Relaxed structures from a DFT study of the surface groups on hydroxylated tetragonal SrTiO3(001), SrO-ended, with 3.3 OH that bridge two Sr and 3.3 lattice OH per nm²

They can include metastable forms, forms that only their symmetry keeps from distorting, and reference structures, such as a clean host or a free molecule. Many lattices were held, and may come from another functional. Learned potentials proposed many of the starting structures, and made any amorphous part.

A slab (16 H, 64 O, 24 Sr and 16 Ti atoms), relaxed in r2SCAN+rVV10 with the first 52 atoms held:
120
Lattice="11.0046 0 0 0 11.0046 0 0 0 23" pbc="T T F"
H 7.202 3.811 4.751
H 1.052 4.454 4.752
H 1.699 9.312 4.75
H 6.559 9.95 4.751
O 7.132 3.881 5.704
O 1.125 4.382 5.704
O 1.627 9.383 5.703
O 6.628 9.88 5.704
H 8.071 2.937 6.5
H 0.185 5.322 6.502
H 2.567 8.441 6.5
H 5.689 10.823 6.499
O 5.189 0.32 7.22
O 8.568 2.433 7.221
O 10.689 5.822 7.222
O 3.065 7.939 7.22
Sr 2.659 0.046 7.321
O 10.838 0.168 7.342
O 2.918 2.586 7.341
Sr 0.096 2.71 7.319
Sr 5.461 2.849 7.319
Sr 2.797 5.41 7.321
Sr 8.16 5.549 7.322
O 5.336 5.67 7.341
O 8.421 8.091 7.343
Sr 5.598 8.211 7.32
Sr 10.963 8.352 7.319
Sr 8.299 10.91 7.321
O 6.912 4.095 8.981
O 1.341 4.164 8.98
O 1.41 9.598 8.981
O 6.843 9.667 8.982
Ti 10.989 0.018 9.177
O 1.373 1.379 9.238
O 6.875 1.38 9.196
Ti 2.769 2.735 9.178
O 4.127 4.127 9.238
O 9.629 4.127 9.188
Ti 5.487 5.519 9.178
O 1.373 6.882 9.195
O 6.875 6.882 9.238
Ti 8.273 8.237 9.181
O 4.127 9.629 9.188
O 9.63 9.63 9.24
Ti 5.491 0.014 9.261
Ti 8.268 2.739 9.263
Ti 10.993 5.516 9.262
Ti 2.765 8.243 9.263
O 4.135 1.363 9.471
O 9.615 1.387 9.472
O 4.112 6.889 9.47
O 9.636 6.866 9.473
Sr 2.699 0.037 11.184
Sr 0.051 2.713 11.182
Sr 5.465 2.803 11.182
O 2.594 2.91 11.183
O 8.104 2.908 11.184
O 5.659 5.349 11.182
O 0.15 5.35 11.183
Sr 2.787 5.451 11.184
Sr 8.201 5.538 11.185
Sr 5.553 8.215 11.182
Sr 10.969 8.306 11.182
O 2.603 8.411 11.183
O 8.095 8.413 11.183
O 0.157 10.852 11.183
O 5.652 10.854 11.184
Sr 8.29 10.952 11.184
O 4.14 1.369 12.897
O 9.62 1.394 12.896
O 4.118 6.896 12.895
O 9.643 6.872 12.894
Ti 5.484 0.005 13.102
O 1.377 1.379 13.128
Ti 8.26 2.731 13.102
O 4.126 4.132 13.124
Ti 10.986 5.508 13.102
O 6.879 6.881 13.127
Ti 2.758 8.233 13.102
O 9.628 9.634 13.124
Ti 10.989 0.015 13.189
O 6.88 1.381 13.174
Ti 2.769 2.734 13.188
O 9.63 4.134 13.181
Ti 5.486 5.518 13.189
O 1.379 6.883 13.171
Ti 8.272 8.236 13.189
O 4.128 9.635 13.182
O 6.912 4.098 13.385
O 1.342 4.165 13.386
O 1.41 9.6 13.386
O 6.845 9.668 13.387
Sr 2.66 0.045 15.048
O 10.836 0.168 15.026
O 2.92 2.591 15.026
Sr 0.092 2.706 15.046
Sr 5.461 2.847 15.047
Sr 8.161 5.545 15.049
O 5.334 5.672 15.026
O 8.423 8.091 15.026
Sr 5.594 8.21 15.046
Sr 10.964 8.352 15.049
O 5.192 0.322 15.146
O 8.567 2.437 15.146
Sr 2.791 5.405 15.052
O 10.694 5.826 15.145
O 3.064 7.937 15.145
Sr 8.293 10.908 15.052
H 8.068 2.937 15.869
H 0.183 5.319 15.868
H 2.566 8.44 15.868
H 5.687 10.821 15.869
O 7.129 3.879 16.669
O 1.117 4.374 16.669
O 1.63 9.383 16.668
O 6.622 9.876 16.669
H 7.2 3.807 17.622
H 1.043 4.446 17.622
H 1.702 9.313 17.622
H 6.549 9.947 17.623

A slab (16 H, 64 O, 24 Sr and 16 Ti atoms), relaxed in rev-vdW-DF2 with the first 52 atoms held:
120
Lattice="11.0046 0 0 0 11.0046 0 0 0 23" pbc="T T F"
H 7.202 3.811 4.751
H 1.052 4.454 4.752
H 1.699 9.312 4.75
H 6.559 9.95 4.751
O 7.132 3.881 5.704
O 1.125 4.382 5.704
O 1.627 9.383 5.703
O 6.628 9.88 5.704
H 8.071 2.937 6.5
H 0.185 5.322 6.502
H 2.567 8.441 6.5
H 5.689 10.823 6.499
O 5.189 0.32 7.22
O 8.568 2.433 7.221
O 10.689 5.822 7.222
O 3.065 7.939 7.22
Sr 2.659 0.046 7.321
O 10.838 0.168 7.342
O 2.918 2.586 7.341
Sr 0.096 2.71 7.319
Sr 5.461 2.849 7.319
Sr 2.797 5.41 7.321
Sr 8.16 5.549 7.322
O 5.336 5.67 7.341
O 8.421 8.091 7.343
Sr 5.598 8.211 7.32
Sr 10.963 8.352 7.319
Sr 8.299 10.91 7.321
O 6.912 4.095 8.981
O 1.341 4.164 8.98
O 1.41 9.598 8.981
O 6.843 9.667 8.982
Ti 10.989 0.018 9.177
O 1.373 1.379 9.238
O 6.875 1.38 9.196
Ti 2.769 2.735 9.178
O 4.127 4.127 9.238
O 9.629 4.127 9.188
Ti 5.487 5.519 9.178
O 1.373 6.882 9.195
O 6.875 6.882 9.238
Ti 8.273 8.237 9.181
O 4.127 9.629 9.188
O 9.63 9.63 9.24
Ti 5.491 0.014 9.261
Ti 8.268 2.739 9.263
Ti 10.993 5.516 9.262
Ti 2.765 8.243 9.263
O 4.135 1.363 9.471
O 9.615 1.387 9.472
O 4.112 6.889 9.47
O 9.636 6.866 9.473
Sr 2.7 0.039 11.198
Sr 0.051 2.712 11.196
Sr 5.464 2.802 11.196
O 2.591 2.913 11.196
O 8.1 2.912 11.198
O 0.154 5.346 11.197
O 5.662 5.346 11.196
Sr 2.789 5.452 11.199
Sr 8.202 5.54 11.199
Sr 5.553 8.214 11.196
Sr 10.967 8.305 11.197
O 2.599 8.415 11.197
O 8.092 8.416 11.197
O 0.161 10.849 11.197
O 5.655 10.849 11.198
Sr 8.292 10.953 11.199
O 4.139 1.37 12.912
O 9.621 1.393 12.912
O 4.119 6.895 12.911
O 9.642 6.873 12.91
Ti 5.484 0.006 13.126
Ti 8.26 2.731 13.127
O 4.126 4.132 13.147
Ti 10.986 5.509 13.127
Ti 2.758 8.234 13.127
O 9.628 9.634 13.147
Ti 10.991 0.014 13.214
O 1.377 1.379 13.152
O 6.88 1.38 13.201
Ti 2.767 2.736 13.214
O 9.629 4.133 13.209
Ti 5.488 5.516 13.215
O 1.378 6.882 13.199
O 6.879 6.881 13.15
Ti 8.27 8.238 13.214
O 4.127 9.635 13.21
O 6.911 4.099 13.417
O 1.343 4.163 13.418
O 1.409 9.601 13.418
O 6.846 9.666 13.418
Sr 2.659 0.046 15.084
O 10.834 0.169 15.063
O 2.922 2.588 15.064
Sr 0.092 2.705 15.082
Sr 5.46 2.847 15.083
Sr 2.792 5.404 15.088
Sr 8.16 5.546 15.085
O 5.332 5.673 15.063
O 8.425 8.088 15.063
Sr 5.594 8.209 15.082
Sr 10.963 8.351 15.085
Sr 8.294 10.908 15.088
O 5.186 0.326 15.186
O 8.572 2.431 15.186
O 10.689 5.83 15.185
O 3.069 7.931 15.186
H 8.072 2.933 15.925
H 0.18 5.322 15.923
H 2.57 8.436 15.924
H 5.683 10.825 15.924
O 7.13 3.878 16.719
O 1.117 4.374 16.719
O 1.631 9.383 16.719
O 6.621 9.876 16.719
H 7.193 3.814 17.684
H 1.05 4.439 17.683
H 1.695 9.319 17.683
H 6.556 9.94 17.684

A slab (16 H, 64 O, 24 Sr and 16 Ti atoms), relaxed in PBEsol with the first 52 atoms held:
120
Lattice="11.0046 0 0 0 11.0046 0 0 0 23" pbc="T T F"
H 7.202 3.811 4.751
H 1.052 4.454 4.752
H 1.699 9.312 4.75
H 6.559 9.95 4.751
O 7.132 3.881 5.704
O 1.125 4.382 5.704
O 1.627 9.383 5.703
O 6.628 9.88 5.704
H 8.071 2.937 6.5
H 0.185 5.322 6.502
H 2.567 8.441 6.5
H 5.689 10.823 6.499
O 5.189 0.32 7.22
O 8.568 2.433 7.221
O 10.689 5.822 7.222
O 3.065 7.939 7.22
Sr 2.659 0.046 7.321
O 10.838 0.168 7.342
O 2.918 2.586 7.341
Sr 0.096 2.71 7.319
Sr 5.461 2.849 7.319
Sr 2.797 5.41 7.321
Sr 8.16 5.549 7.322
O 5.336 5.67 7.341
O 8.421 8.091 7.343
Sr 5.598 8.211 7.32
Sr 10.963 8.352 7.319
Sr 8.299 10.91 7.321
O 6.912 4.095 8.981
O 1.341 4.164 8.98
O 1.41 9.598 8.981
O 6.843 9.667 8.982
Ti 10.989 0.018 9.177
O 1.373 1.379 9.238
O 6.875 1.38 9.196
Ti 2.769 2.735 9.178
O 4.127 4.127 9.238
O 9.629 4.127 9.188
Ti 5.487 5.519 9.178
O 1.373 6.882 9.195
O 6.875 6.882 9.238
Ti 8.273 8.237 9.181
O 4.127 9.629 9.188
O 9.63 9.63 9.24
Ti 5.491 0.014 9.261
Ti 8.268 2.739 9.263
Ti 10.993 5.516 9.262
Ti 2.765 8.243 9.263
O 4.135 1.363 9.471
O 9.615 1.387 9.472
O 4.112 6.889 9.47
O 9.636 6.866 9.473
Sr 2.699 0.035 11.171
Sr 0.052 2.716 11.169
Sr 5.468 2.803 11.169
O 2.582 2.922 11.175
O 8.098 2.914 11.176
O 0.156 5.344 11.176
O 5.67 5.337 11.174
Sr 2.785 5.45 11.171
Sr 8.2 5.536 11.172
Sr 5.554 8.218 11.169
Sr 10.972 8.306 11.169
O 2.596 8.418 11.176
O 8.083 8.425 11.175
O 0.169 10.84 11.175
O 5.658 10.847 11.176
Sr 8.287 10.952 11.171
O 4.137 1.372 12.867
O 9.623 1.391 12.867
O 4.12 6.893 12.866
O 9.64 6.874 12.865
Ti 5.482 0.007 13.097
O 1.376 1.379 13.113
Ti 8.262 2.729 13.097
O 4.126 4.132 13.109
Ti 10.984 5.51 13.097
O 6.879 6.881 13.112
Ti 2.76 8.231 13.097
O 9.628 9.634 13.109
Ti 10.992 0.013 13.172
O 6.88 1.38 13.16
Ti 2.766 2.737 13.171
O 9.629 4.133 13.167
Ti 5.489 5.515 13.173
O 1.378 6.883 13.158
Ti 8.269 8.239 13.172
O 4.127 9.635 13.168
O 6.912 4.097 13.38
O 1.342 4.165 13.381
O 1.41 9.599 13.38
O 6.844 9.667 13.381
Sr 2.669 0.052 15.001
O 10.827 0.177 15.007
O 2.929 2.581 15.007
Sr 0.083 2.699 15
Sr 5.453 2.837 15.001
Sr 2.799 5.414 15.005
Sr 8.17 5.554 15.002
O 5.325 5.68 15.007
O 8.432 8.082 15.007
Sr 5.585 8.203 15
Sr 10.956 8.342 15.002
Sr 8.301 10.918 15.005
O 5.181 0.331 15.119
O 8.577 2.427 15.119
O 10.684 5.835 15.118
O 3.074 7.928 15.119
H 8.053 2.953 15.847
H 0.199 5.304 15.846
H 2.551 8.456 15.847
H 5.702 10.806 15.847
O 7.146 3.863 16.6
O 1.101 4.391 16.6
O 1.646 9.366 16.6
O 6.606 9.893 16.6
H 7.221 3.787 17.562
H 1.023 4.468 17.562
H 1.721 9.292 17.562
H 6.528 9.97 17.563
